Relaxed structures from a DFT study of these cases, among others:
- gaseous AlF(CH3)2
- the reaction Al(CH3)* + F* + CH4(g) → Al(CH3)2* + HF(g) at a top Al atom (originally bonded to 3 F and 3 O) on fluorinated α-Al2O3(0001), with 10.2 F per nm²
- the reaction Al(CH3)2* + F* → Al vacancy + AlF(CH3)2(g) at a top Al atom (originally bonded to 3 F and 3 O) on fluorinated α-Al2O3(0001), with 10.2 F per nm²
- the reaction Al* + 3 F* → Al vacancy + AlF3(g) at a top Al atom (originally bonded to 3 F and 3 O) on fluorinated α-Al2O3(0001), with 10.2 F per nm²
- the reaction Al* + 3 F* + 2 CH4(g) → Al vacancy + AlF(CH3)2(g) + 2 HF(g) at a top Al atom (originally bonded to 3 F and 3 O) on fluorinated α-Al2O3(0001), with 10.2 F per nm²
- the reaction Al(CH3)* + F* + Al(CH3)3(g) → Al(CH3)2* + AlF(CH3)2(g) at a top Al atom (originally bonded to 3 F and 3 O) on fluorinated α-Al2O3(0001), with 10.2 F per nm²
- the reaction Al* + 3 F* + 2 Al(CH3)3(g) → Al vacancy + 3 AlF(CH3)2(g) at a top Al atom (originally bonded to 3 F and 3 O) on fluorinated α-Al2O3(0001), with 10.2 F per nm²
- a top Al atom (originally bonded to 3 F and 3 O) carrying 1 CH3 (the surface has 1 F fewer) on fluorinated α-Al2O3(0001), with 10.2 F per nm²

They can include metastable forms and reference structures, such as a clean host or a free molecule. Learned potentials proposed many of the starting structures, and made any amorphous part.

A slab (Al56C2F26H6O70), relaxed in r2SCAN+rVV10 with the first 42 atoms held:
160
Lattice="12.5758 0 0 -6.2879 10.891 0 0 0 30" pbc="T T F"
F 8.126 1.446 6.001
F 3.639 3.002 6.001
F -0.848 4.56 6
F 7.23 6.113 6.001
F 2.74 7.672 6
F -1.755 9.225 6
F 6.331 10.783 6
Al 0.031 0.167 7.603
Al 8.114 1.724 7.604
Al 3.624 3.28 7.603
Al -0.867 4.836 7.604
Al 7.217 6.391 7.604
Al 2.726 7.947 7.604
Al -1.766 9.503 7.603
F 8.436 0.029 8.319
F 3.944 1.584 8.319
F -0.547 3.14 8.318
F 7.538 4.697 8.318
F 3.046 6.253 8.318
F -1.445 7.808 8.318
F 6.639 9.364 8.318
O 11.106 0.622 8.385
O 1.325 1.072 8.357
O 6.614 2.178 8.385
O 9.409 2.628 8.357
O 2.123 3.734 8.385
O 4.918 4.184 8.357
O -2.368 5.29 8.385
O 0.427 5.74 8.357
O 5.716 6.846 8.385
O -4.065 7.295 8.357
O 1.225 8.402 8.385
O 4.02 8.852 8.357
O -3.267 9.957 8.384
O -0.472 10.407 8.357
Al 5.508 1.033 9.221
Al 1.017 2.589 9.221
Al 9.102 4.145 9.221
Al 4.61 5.701 9.221
Al 0.118 7.257 9.221
Al -4.372 8.813 9.221
Al 3.712 10.369 9.221
Al 2.662 0.468 9.546
Al 10.746 2.023 9.542
Al 6.255 3.579 9.543
Al 1.763 5.137 9.542
Al -2.724 6.696 9.538
Al 5.357 8.251 9.541
Al 0.864 9.806 9.546
O 4.285 0.115 10.476
O 6.811 0.529 10.492
O 9.609 0.899 10.466
O -0.202 1.663 10.468
O 2.325 2.078 10.495
O 5.115 2.457 10.474
O 7.88 3.219 10.469
O 10.407 3.636 10.485
O 0.627 4.008 10.465
O 3.393 4.777 10.471
O 5.914 5.193 10.49
O 8.716 5.568 10.457
O -1.1 6.332 10.464
O 1.424 6.747 10.486
O 4.219 7.124 10.464
O 6.984 7.892 10.463
O -3.067 8.306 10.484
O -0.273 8.678 10.465
O 2.491 9.446 10.467
O 5.016 9.86 10.486
O -4.765 10.235 10.466
Al 0.013 0.007 11.298
Al 8.102 1.561 11.306
Al 3.608 3.123 11.296
Al -0.881 4.677 11.291
Al 7.209 6.24 11.281
Al 2.706 7.791 11.294
Al -1.784 9.344 11.301
Al 5.369 1.021 11.842
Al 0.877 2.573 11.824
Al 8.981 4.135 11.806
Al 4.479 5.708 11.817
Al -0.017 7.256 11.817
Al -4.506 8.817 11.82
Al 3.571 10.365 11.823
O 11.146 0.513 12.627
O 6.639 2.077 12.642
O 9.173 2.485 12.643
O 2.16 3.632 12.618
O 7.477 4.83 12.621
O -2.322 5.178 12.621
O 0.198 5.593 12.641
O 2.966 6.364 12.642
O 5.765 6.747 12.621
O 8.289 7.158 12.642
O -1.528 7.91 12.646
O 1.273 8.29 12.624
O 3.796 8.707 12.646
O -3.222 9.846 12.626
O -0.699 10.251 12.645
O 8.345 0.138 12.652
O 1.102 0.924 12.657
O 3.882 1.71 12.709
O -0.635 3.244 12.654
O 4.696 4.04 12.662
O 6.555 9.474 12.65
Al 6.362 3.724 13.507
Al 2.754 0.552 13.632
Al 10.784 2.118 13.576
Al 1.815 5.252 13.559
Al -2.659 6.787 13.571
Al 5.417 8.355 13.581
Al 0.925 9.895 13.591
Al 12.455 0.01 13.888
Al 7.904 1.533 13.924
Al 3.417 3.13 13.89
Al -1.025 4.662 13.886
Al 7.077 6.256 13.877
Al 2.58 7.779 13.888
Al -1.92 9.328 13.895
O 6.848 0.368 14.748
O 2.326 1.981 14.727
O 7.64 3.091 14.729
O 10.436 3.529 14.732
O 3.144 4.65 14.745
O 5.97 5.095 14.695
O 1.462 6.64 14.719
O -3.03 8.174 14.729
O 5.054 9.76 14.732
F 9.514 1.015 14.807
O -0.453 1.517 14.767
H 5.039 2.559 14.83
F 0.529 4.12 14.813
F 8.627 5.676 14.795
O -1.33 6.175 14.755
F 4.147 7.22 14.8
O 6.761 7.755 14.763
F -0.35 8.747 14.801
O 2.278 9.281 14.764
F -4.856 10.347 14.814
O -2.236 10.806 14.786
Al 0.832 2.428 15.516
Al 8.932 3.984 15.497
Al 4.468 5.512 15.496
Al -0.034 7.071 15.517
Al -4.515 8.657 15.516
Al 3.552 10.208 15.513
Al 5.408 0.484 15.885
C 5.004 2.43 15.949
H 4.006 2.639 16.332
H 5.737 3.119 16.362
F 0.879 2.679 17.125
F 8.854 4.215 17.108
F 4.475 5.762 17.106
F -0.017 7.213 17.138
F -4.527 8.921 17.123
F 3.527 10.467 17.122
C -0.702 10.354 17.52
H -1.388 9.505 17.584
H 0.304 9.954 17.674
H 5.368 0.092 18.389

A slab (Al56C2F26H6O70), relaxed in r2SCAN+rVV10 with the first 42 atoms held:
160
Lattice="12.5758 0 0 -6.2879 10.891 0 0 0 30" pbc="T T F"
F 8.126 1.446 6.001
F 3.639 3.002 6.001
F -0.848 4.56 6
F 7.23 6.113 6.001
F 2.74 7.672 6
F -1.755 9.225 6
F 6.331 10.783 6
Al 0.031 0.167 7.603
Al 8.114 1.724 7.604
Al 3.624 3.28 7.603
Al -0.867 4.836 7.604
Al 7.217 6.391 7.604
Al 2.726 7.947 7.604
Al -1.766 9.503 7.603
F 8.436 0.029 8.319
F 3.944 1.584 8.319
F -0.547 3.14 8.318
F 7.538 4.697 8.318
F 3.046 6.253 8.318
F -1.445 7.808 8.318
F 6.639 9.364 8.318
O 11.106 0.622 8.385
O 1.325 1.072 8.357
O 6.614 2.178 8.385
O 9.409 2.628 8.357
O 2.123 3.734 8.385
O 4.918 4.184 8.357
O -2.368 5.29 8.385
O 0.427 5.74 8.357
O 5.716 6.846 8.385
O -4.065 7.295 8.357
O 1.225 8.402 8.385
O 4.02 8.852 8.357
O -3.267 9.957 8.384
O -0.472 10.407 8.357
Al 5.508 1.033 9.221
Al 1.017 2.589 9.221
Al 9.102 4.145 9.221
Al 4.61 5.701 9.221
Al 0.118 7.257 9.221
Al -4.372 8.813 9.221
Al 3.712 10.369 9.221
Al 2.663 0.473 9.545
Al 10.749 2.025 9.541
Al 6.247 3.577 9.55
Al 1.768 5.135 9.545
Al -2.726 6.693 9.539
Al 5.357 8.251 9.54
Al 0.866 9.806 9.54
O 4.287 0.113 10.47
O 6.812 0.527 10.489
O 9.609 0.9 10.464
O -0.202 1.667 10.465
O 2.326 2.08 10.499
O 5.113 2.456 10.482
O 7.879 3.22 10.469
O 10.405 3.635 10.486
O 0.63 4.01 10.467
O 3.393 4.777 10.475
O 5.916 5.195 10.486
O 8.713 5.567 10.462
O -1.101 6.331 10.465
O 1.423 6.748 10.485
O 4.221 7.125 10.462
O 6.984 7.891 10.463
O -3.067 8.305 10.484
O -0.271 8.678 10.462
O 2.492 9.445 10.465
O 5.016 9.862 10.486
O -4.764 10.234 10.464
Al 0.015 0.014 11.291
Al 8.1 1.564 11.292
Al 3.599 3.125 11.348
Al -0.88 4.671 11.29
Al 7.203 6.235 11.285
Al 2.71 7.789 11.29
Al -1.781 9.347 11.283
Al 5.37 1.032 11.837
Al 0.899 2.584 11.83
Al 8.968 4.139 11.815
Al 4.478 5.701 11.817
Al -0.015 7.248 11.814
Al -4.509 8.815 11.815
Al 3.579 10.365 11.814
O 8.352 0.14 12.642
O 11.147 0.514 12.622
O 1.099 0.922 12.649
O 6.649 2.074 12.647
O 9.178 2.484 12.645
O 2.187 3.614 12.642
O 7.463 4.815 12.641
O -2.322 5.177 12.623
O 0.202 5.59 12.642
O 2.966 6.37 12.641
O 5.763 6.748 12.619
O 8.289 7.155 12.64
O -1.527 7.909 12.643
O 1.269 8.292 12.618
O 3.793 8.711 12.645
O 6.555 9.475 12.646
O -3.224 9.852 12.622
O -0.698 10.254 12.642
O 3.891 1.699 12.705
O -0.627 3.246 12.65
O 4.705 4.054 12.663
Al 2.738 0.577 13.599
Al 10.799 2.122 13.568
Al 6.316 3.705 13.564
Al 1.834 5.228 13.558
Al -2.663 6.782 13.568
Al 5.417 8.354 13.572
Al 0.935 9.896 13.556
Al 12.456 0.007 13.882
Al 7.94 1.551 13.891
Al -1.015 4.667 13.883
Al 7.077 6.25 13.872
Al 2.572 7.777 13.883
Al -1.931 9.321 13.863
Al 3.553 3.106 14.017
O 6.863 0.384 14.733
O 2.311 1.967 14.728
O 7.662 3.084 14.75
O 10.448 3.53 14.728
O 5.979 5.119 14.716
O 1.449 6.649 14.717
O -3.03 8.181 14.722
O 5.056 9.758 14.728
F 9.514 1.012 14.801
O -0.458 1.512 14.761
F 0.524 4.121 14.819
O 3.127 4.685 14.752
F 8.636 5.682 14.799
O -1.331 6.179 14.757
F 4.141 7.242 14.805
O 6.761 7.756 14.756
F -0.364 8.784 14.806
O 2.268 9.291 14.753
F -4.851 10.344 14.807
O -2.228 10.805 14.779
Al 0.826 2.429 15.507
Al 8.953 3.995 15.499
Al 4.462 5.54 15.482
Al -0.043 7.088 15.506
Al -4.52 8.657 15.505
Al 3.554 10.209 15.5
H 5.953 2.352 15.645
C 4.9 2.656 15.578
Al 5.432 0.422 15.782
H 4.177 1.952 16.024
H 4.909 3.409 16.377
F 0.843 2.663 17.121
F 8.901 4.222 17.113
F 4.493 5.752 17.102
F -0.075 7.358 17.115
F -4.509 8.924 17.114
F 3.52 10.474 17.109
C -0.711 10.758 17.612
H 0.272 10.329 17.823
H -1.454 9.993 17.855
H 5.427 0.69 18.316

A slab (Al56C2F26H6O70), relaxed in r2SCAN+rVV10 with the first 42 atoms held:
160
Lattice="12.5758 0 0 -6.2879 10.891 0 0 0 30" pbc="T T F"
F 8.126 1.446 6.001
F 3.639 3.002 6.001
F -0.848 4.56 6
F 7.23 6.113 6.001
F 2.74 7.672 6
F -1.755 9.225 6
F 6.331 10.783 6
Al 0.031 0.167 7.603
Al 8.114 1.724 7.604
Al 3.624 3.28 7.603
Al -0.867 4.836 7.604
Al 7.217 6.391 7.604
Al 2.726 7.947 7.604
Al -1.766 9.503 7.603
F 8.436 0.029 8.319
F 3.944 1.584 8.319
F -0.547 3.14 8.318
F 7.538 4.697 8.318
F 3.046 6.253 8.318
F -1.445 7.808 8.318
F 6.639 9.364 8.318
O 11.106 0.622 8.385
O 1.325 1.072 8.357
O 6.614 2.178 8.385
O 9.409 2.628 8.357
O 2.123 3.734 8.385
O 4.918 4.184 8.357
O -2.368 5.29 8.385
O 0.427 5.74 8.357
O 5.716 6.846 8.385
O -4.065 7.295 8.357
O 1.225 8.402 8.385
O 4.02 8.852 8.357
O -3.267 9.957 8.384
O -0.472 10.407 8.357
Al 5.508 1.033 9.221
Al 1.017 2.589 9.221
Al 9.102 4.145 9.221
Al 4.61 5.701 9.221
Al 0.118 7.257 9.221
Al -4.372 8.813 9.221
Al 3.712 10.369 9.221
Al 2.663 0.47 9.542
Al 10.747 2.025 9.543
Al 6.256 3.581 9.543
Al 1.764 5.138 9.542
Al -2.727 6.693 9.543
Al 5.357 8.249 9.543
Al 0.866 9.805 9.543
O 4.288 0.111 10.466
O 6.814 0.526 10.486
O 9.61 0.9 10.468
O -0.203 1.665 10.469
O 2.321 2.082 10.487
O 5.119 2.457 10.466
O 7.883 3.222 10.468
O 10.407 3.637 10.488
O 0.627 4.011 10.466
O 3.39 4.778 10.466
O 5.915 5.194 10.488
O 8.712 5.567 10.467
O -1.101 6.333 10.466
O 1.424 6.749 10.487
O 4.22 7.124 10.468
O 6.984 7.889 10.469
O -3.068 8.305 10.487
O -0.271 8.679 10.465
O 2.493 9.446 10.468
O 5.017 9.861 10.489
O -4.763 10.235 10.467
Al 0.015 0.01 11.294
Al 8.098 1.565 11.297
Al 3.608 3.122 11.294
Al -0.884 4.678 11.294
Al 7.202 6.233 11.296
Al 2.708 7.79 11.297
Al -1.781 9.346 11.295
Al 5.376 1.031 11.821
Al 0.886 2.586 11.82
Al 8.967 4.141 11.821
Al 4.478 5.699 11.819
Al -0.014 7.254 11.822
Al -4.503 8.809 11.821
Al 3.576 10.365 11.822
O 11.152 0.515 12.631
O 3.863 1.699 12.645
O 6.663 2.072 12.625
O 2.169 3.627 12.63
O 4.694 4.046 12.646
O -2.323 5.181 12.628
O 0.203 5.595 12.645
O 5.763 6.739 12.63
O -1.526 7.921 12.645
O 1.274 8.295 12.625
O -3.22 9.85 12.628
O -0.696 10.266 12.641
O 8.355 0.137 12.655
O 1.103 0.929 12.652
O 9.186 2.485 12.652
O -0.626 3.251 12.653
O 7.456 4.805 12.655
O 2.968 6.363 12.651
O 8.289 7.152 12.652
O 3.797 8.71 12.652
O 6.561 9.475 12.653
Al 2.738 0.571 13.578
Al 10.811 2.128 13.577
Al 6.314 3.676 13.585
Al 1.828 5.241 13.578
Al -2.652 6.798 13.578
Al 5.421 8.35 13.577
Al 0.92 9.903 13.589
Al 12.46 0.007 13.888
Al 7.958 1.557 13.891
Al 3.481 3.117 13.888
Al -1.015 4.68 13.888
Al 7.07 6.229 13.888
Al 2.568 7.783 13.89
Al -1.906 9.346 13.89
O 6.853 0.421 14.734
O 2.369 1.978 14.734
O 10.455 3.534 14.735
O 5.962 5.091 14.737
O 1.463 6.641 14.73
O -3.019 8.203 14.734
O 5.065 9.757 14.736
F 9.532 1.013 14.812
O -0.426 1.52 14.765
F 5.047 2.583 14.784
O 7.661 3.075 14.764
F 0.547 4.123 14.81
O 3.167 4.632 14.763
F 8.63 5.68 14.815
O -1.32 6.192 14.757
F 4.141 7.236 14.811
O 6.761 7.744 14.763
F -0.343 8.804 14.783
O 2.27 9.298 14.766
F -4.844 10.348 14.815
O -2.218 10.862 14.756
Al 0.868 2.432 15.505
Al 8.952 3.987 15.506
Al 4.458 5.543 15.507
Al -4.521 8.654 15.506
Al 3.562 10.21 15.506
Al 5.36 0.859 15.584
Al -0.028 7.081 15.583
F 0.869 2.691 17.117
F 8.931 4.228 17.12
F 4.442 5.785 17.121
F -4.518 8.9 17.119
F 3.531 10.45 17.12
C 5.332 1.16 17.474
C -0.052 7.387 17.472
H 4.376 1.578 17.801
H 6.117 1.854 17.786
H -1.018 7.777 17.807
H 0.718 8.102 17.777
H 5.482 0.236 18.039
H 0.129 6.467 18.033

A slab (Al56C2F26H6O70), relaxed in r2SCAN+rVV10 with the first 42 atoms held:
160
Lattice="12.5758 0 0 -6.2879 10.891 0 0 0 30" pbc="T T F"
F 8.126 1.446 6.001
F 3.639 3.002 6.001
F -0.848 4.56 6
F 7.23 6.113 6.001
F 2.74 7.672 6
F -1.755 9.225 6
F 6.331 10.783 6
Al 0.031 0.167 7.603
Al 8.114 1.724 7.604
Al 3.624 3.28 7.603
Al -0.867 4.836 7.604
Al 7.217 6.391 7.604
Al 2.726 7.947 7.604
Al -1.766 9.503 7.603
F 8.436 0.029 8.319
F 3.944 1.584 8.319
F -0.547 3.14 8.318
F 7.538 4.697 8.318
F 3.046 6.253 8.318
F -1.445 7.808 8.318
F 6.639 9.364 8.318
O 11.106 0.622 8.385
O 1.325 1.072 8.357
O 6.614 2.178 8.385
O 9.409 2.628 8.357
O 2.123 3.734 8.385
O 4.918 4.184 8.357
O -2.368 5.29 8.385
O 0.427 5.74 8.357
O 5.716 6.846 8.385
O -4.065 7.295 8.357
O 1.225 8.402 8.385
O 4.02 8.852 8.357
O -3.267 9.957 8.384
O -0.472 10.407 8.357
Al 5.508 1.033 9.221
Al 1.017 2.589 9.221
Al 9.102 4.145 9.221
Al 4.61 5.701 9.221
Al 0.118 7.257 9.221
Al -4.372 8.813 9.221
Al 3.712 10.369 9.221
Al 2.662 0.473 9.543
Al 10.748 2.027 9.54
Al 6.253 3.581 9.547
Al 1.765 5.136 9.543
Al -2.731 6.689 9.546
Al 5.359 8.247 9.539
Al 0.866 9.806 9.541
O 4.29 0.111 10.467
O 6.814 0.522 10.49
O 9.614 0.9 10.458
O -0.2 1.665 10.466
O 2.322 2.084 10.487
O 5.118 2.455 10.467
O 7.882 3.224 10.465
O 10.406 3.637 10.485
O 0.626 4.012 10.466
O 3.385 4.783 10.462
O 5.915 5.196 10.481
O 8.71 5.566 10.471
O -1.105 6.335 10.479
O 1.419 6.752 10.492
O 4.221 7.125 10.464
O 6.985 7.886 10.467
O -3.061 8.299 10.493
O -0.274 8.677 10.473
O 2.49 9.441 10.467
O 5.019 9.86 10.486
O -4.763 10.232 10.461
Al 0.022 0.012 11.293
Al 8.103 1.573 11.295
Al 3.608 3.13 11.31
Al -0.887 4.669 11.293
Al 7.196 6.224 11.301
Al 2.715 7.785 11.292
Al -1.782 9.354 11.28
Al 5.375 1.045 11.835
Al 0.892 2.584 11.822
Al 8.949 4.143 11.833
Al 4.475 5.698 11.818
Al -0.021 7.24 11.83
Al -4.517 8.798 11.817
Al 3.6 10.364 11.8
O 8.389 0.159 12.614
O 11.158 0.511 12.621
O 1.103 0.925 12.649
O 3.862 1.699 12.642
O 6.671 2.067 12.626
O 9.186 2.49 12.649
O -0.628 3.241 12.648
O 2.172 3.619 12.634
O 4.686 4.063 12.626
O -2.325 5.177 12.633
O 2.952 6.367 12.648
O 5.756 6.744 12.623
O 1.248 8.292 12.644
O 3.785 8.708 12.641
O -3.235 9.853 12.604
O 7.439 4.799 12.666
O 0.2 5.586 12.654
O 8.289 7.147 12.651
O -1.501 7.918 12.72
O 6.554 9.47 12.651
O -0.696 10.247 12.655
Al 0.989 9.946 13.472
Al 2.734 0.6 13.584
Al 10.804 2.115 13.572
Al 6.271 3.663 13.647
Al 1.837 5.215 13.573
Al -2.658 6.766 13.612
Al 5.406 8.345 13.573
Al 12.456 0.001 13.885
Al 7.939 1.581 13.904
Al 3.516 3.109 13.926
Al -1.021 4.646 13.881
Al 7.063 6.228 13.884
Al 2.548 7.757 13.899
Al -1.995 9.351 13.858
O 6.894 0.366 14.693
O 2.355 1.985 14.733
F 5.066 2.704 14.728
O 10.452 3.511 14.732
O -3.05 8.185 14.726
O 2.254 9.289 14.731
O 5.049 9.754 14.731
O -2.265 10.842 14.748
F 9.528 1.005 14.794
O -0.433 1.511 14.758
O 7.672 3.086 14.782
F 0.537 4.109 14.822
O 3.162 4.641 14.761
O 5.963 5.125 14.753
F 8.639 5.684 14.806
O -1.328 6.133 14.798
O 1.459 6.609 14.751
F 4.125 7.24 14.804
O 6.745 7.748 14.759
H -0.294 8.401 14.804
F -4.868 10.339 14.824
Al 0.858 2.414 15.52
Al 8.965 3.988 15.52
Al 4.453 5.54 15.519
Al -4.547 8.654 15.507
Al 3.54 10.208 15.483
Al 5.482 0.157 15.753
Al 0.023 6.721 15.77
C -0.451 8.831 15.805
H 0.484 9.013 16.333
H -1.321 8.473 16.353
F 0.832 2.609 17.137
F 8.972 4.271 17.125
F 4.422 5.827 17.124
F -4.457 8.889 17.119
F 3.422 10.427 17.096
F 0.132 6.142 17.294
C 5.435 0.875 17.531
H 5.264 1.955 17.527
H 4.637 0.43 18.131
H 6.375 0.706 18.062

A slab (Al56C2F26H6O70), relaxed in r2SCAN+rVV10 with the first 42 atoms held:
160
Lattice="12.5758 0 0 -6.2879 10.891 0 0 0 30" pbc="T T F"
F 8.126 1.446 6.001
F 3.639 3.002 6.001
F -0.848 4.56 6
F 7.23 6.113 6.001
F 2.74 7.672 6
F -1.755 9.225 6
F 6.331 10.783 6
Al 0.031 0.167 7.603
Al 8.114 1.724 7.604
Al 3.624 3.28 7.603
Al -0.867 4.836 7.604
Al 7.217 6.391 7.604
Al 2.726 7.947 7.604
Al -1.766 9.503 7.603
F 8.436 0.029 8.319
F 3.944 1.584 8.319
F -0.547 3.14 8.318
F 7.538 4.697 8.318
F 3.046 6.253 8.318
F -1.445 7.808 8.318
F 6.639 9.364 8.318
O 11.106 0.622 8.385
O 1.325 1.072 8.357
O 6.614 2.178 8.385
O 9.409 2.628 8.357
O 2.123 3.734 8.385
O 4.918 4.184 8.357
O -2.368 5.29 8.385
O 0.427 5.74 8.357
O 5.716 6.846 8.385
O -4.065 7.295 8.357
O 1.225 8.402 8.385
O 4.02 8.852 8.357
O -3.267 9.957 8.384
O -0.472 10.407 8.357
Al 5.508 1.033 9.221
Al 1.017 2.589 9.221
Al 9.102 4.145 9.221
Al 4.61 5.701 9.221
Al 0.118 7.257 9.221
Al -4.372 8.813 9.221
Al 3.712 10.369 9.221
Al 10.756 2.027 9.54
Al 6.249 3.58 9.547
Al 1.767 5.134 9.539
Al -2.729 6.692 9.542
Al 5.363 8.255 9.539
Al 0.868 9.809 9.538
Al 2.659 0.472 9.551
O 4.298 0.112 10.467
O 6.813 0.529 10.487
O 9.615 0.908 10.465
O -0.205 1.674 10.459
O 2.326 2.086 10.478
O 5.122 2.456 10.487
O 7.873 3.229 10.467
O 10.401 3.644 10.486
O 0.628 4.015 10.467
O 3.39 4.782 10.461
O 5.925 5.195 10.492
O 8.705 5.566 10.483
O -1.099 6.328 10.469
O 1.426 6.751 10.486
O 4.228 7.127 10.469
O 6.989 7.886 10.467
O -3.063 8.294 10.483
O -0.266 8.684 10.468
O 2.5 9.442 10.463
O 5.017 9.863 10.483
O -4.76 10.231 10.468
Al 0.015 0.019 11.326
Al 8.098 1.573 11.269
Al 3.591 3.117 11.317
Al -0.883 4.662 11.291
Al 7.194 6.247 11.3
Al 2.719 7.79 11.286
Al -1.79 9.351 11.28
Al 0.876 2.588 11.828
Al 8.964 4.157 11.821
Al 4.478 5.696 11.808
Al 0.001 7.239 11.799
Al -4.498 8.819 11.828
Al 3.617 10.371 11.803
Al 5.357 1.048 11.858
O 8.354 0.121 12.597
O 11.189 0.489 12.628
O 1.101 0.953 12.617
O 9.175 2.533 12.645
O 2.176 3.618 12.635
O 4.686 4.058 12.615
O -2.323 5.194 12.647
O 0.217 5.595 12.645
O 2.975 6.366 12.647
O 5.773 6.72 12.629
O -1.485 7.924 12.637
O 1.289 8.281 12.613
O 6.552 9.457 12.623
O -3.172 9.839 12.597
O 3.845 1.667 12.68
O 6.686 2.06 12.682
O -0.642 3.247 12.662
O 8.3 7.131 12.659
O 3.807 8.714 12.671
O -0.677 10.285 12.686
O 7.477 4.756 12.752
Al 0.944 9.871 13.487
Al 6.217 3.648 13.606
Al 1.852 5.218 13.578
Al -2.625 6.826 13.554
Al 5.455 8.356 13.583
Al 2.624 0.53 13.658
Al 10.804 2.061 13.656
Al 8.084 1.555 13.833
Al 3.517 3.081 13.925
Al -0.971 4.68 13.867
Al 7.07 6.231 13.905
Al 2.604 7.77 13.883
Al -1.892 9.345 13.865
Al 6.277 10.881 13.961
F 6.969 0.386 14.671
O 9.583 1.104 14.695
F 5.087 2.718 14.712
O 1.48 6.654 14.728
O 6.775 7.752 14.746
O -2.983 8.207 14.715
O -4.768 10.401 14.742
F -2.217 10.825 14.73
O -0.387 1.537 14.779
O 2.411 1.995 14.782
O -2.058 3.585 14.774
F 0.581 4.132 14.806
O 3.181 4.644 14.752
O 5.995 5.088 14.775
O -1.303 6.197 14.757
F 4.146 7.228 14.822
F -0.324 8.838 14.793
O 2.252 9.3 14.754
O 5.065 9.754 14.787
O 7.666 2.92 15.011
F 8.616 5.655 14.965
Al 3.524 10.385 15.216
Al 9.016 4.01 15.423
Al -4.521 8.795 15.431
Al 0.906 2.415 15.529
Al 4.469 5.532 15.508
Al -0.02 7.13 15.483
H 1.953 10.682 16.696
Al 7.48 2.245 16.823
H 9.686 0.886 17.107
F 0.806 2.707 17.139
F 8.71 3.682 17.095
F 4.458 5.783 17.127
F -0.015 7.41 17.095
F -4.501 8.736 17.079
C 8.623 0.653 17.269
H 5.012 1.94 17.276
H 5.471 3.608 17.626
C 5.803 2.57 17.695
H 8.532 0.341 18.312
H 5.873 2.329 18.759
